Relaxed surfaces of Mn2FeGe3 (Cmmm)

Miller indices refer to the conventional cell with roughly a = 5.1 Å, b = 8.6 Å, c = 4.1 Å. A slab's termination, or an adsorbate's site, needn't be the most stable one. Unless it was free, the lattice is the bulk crystal's, which may come from another functional.

A (001) slab (2 Fe, 6 Ge and 4 Mn atoms, net moment 14.3 μB), relaxed in r2SCAN with the first 6 atoms held:
12
Lattice="4.9943 0 0 -2.4341 4.361 0 0 0 20.4206" pbc="T T F"
Ge 3.779 0.713 5.853
Ge -1.219 3.648 5.853
Fe 0 0 7.937
Mn 2.497 0 7.937
Mn -1.217 2.18 7.937
Ge 1.28 2.18 7.937
Ge 3.767 0.72 9.957
Ge -1.207 3.641 9.957
Fe 0 0 11.928
Mn 2.497 0 12.124
Mn -1.217 2.18 12.124
Ge 1.28 2.18 12.446

A (001) slab (2 Fe, 6 Ge and 4 Mn atoms, net moment 14.3 μB), relaxed in r2SCAN with the first 6 atoms held:
12
Lattice="4.9943 0 0 -2.4341 4.361 0 0 0 20.4206" pbc="T T F"
Ge 1.28 2.18 5.45
Mn 2.497 0 5.772
Mn -1.217 2.18 5.772
Fe 0 0 5.971
Ge 3.766 0.721 7.937
Ge -1.206 3.64 7.937
Mn 2.497 0 9.943
Mn -1.217 2.18 9.943
Fe 0 0 9.97
Ge 1.28 2.18 10.025
Ge 3.77 0.719 12.043
Ge -1.21 3.642 12.043

A (001) slab with NH3 added as an adsorbate (2 Fe, 6 Ge, 3 H, 4 Mn and 1 N atoms, net moment 14.3 μB), relaxed in r2SCAN with the first 6 atoms held:
16
Lattice="4.9943 0 0 -2.4341 4.361 0 0 0 20.4206" pbc="T T F"
Ge 1.28 2.18 5.45
Mn 2.497 0 5.772
Mn -1.217 2.18 5.772
Fe 0 0 5.971
Ge 3.766 0.721 7.937
Ge -1.206 3.64 7.937
Mn 2.497 0 9.94
Mn -1.217 2.181 9.94
Fe 0.001 0 9.969
Ge 1.28 2.181 10.055
Ge 3.76 0.726 12.023
Ge -1.2 3.637 12.032
N 1.28 2.179 13.996
H 1.265 3.13 14.341
H 0.467 1.696 14.358
H 2.107 1.723 14.36
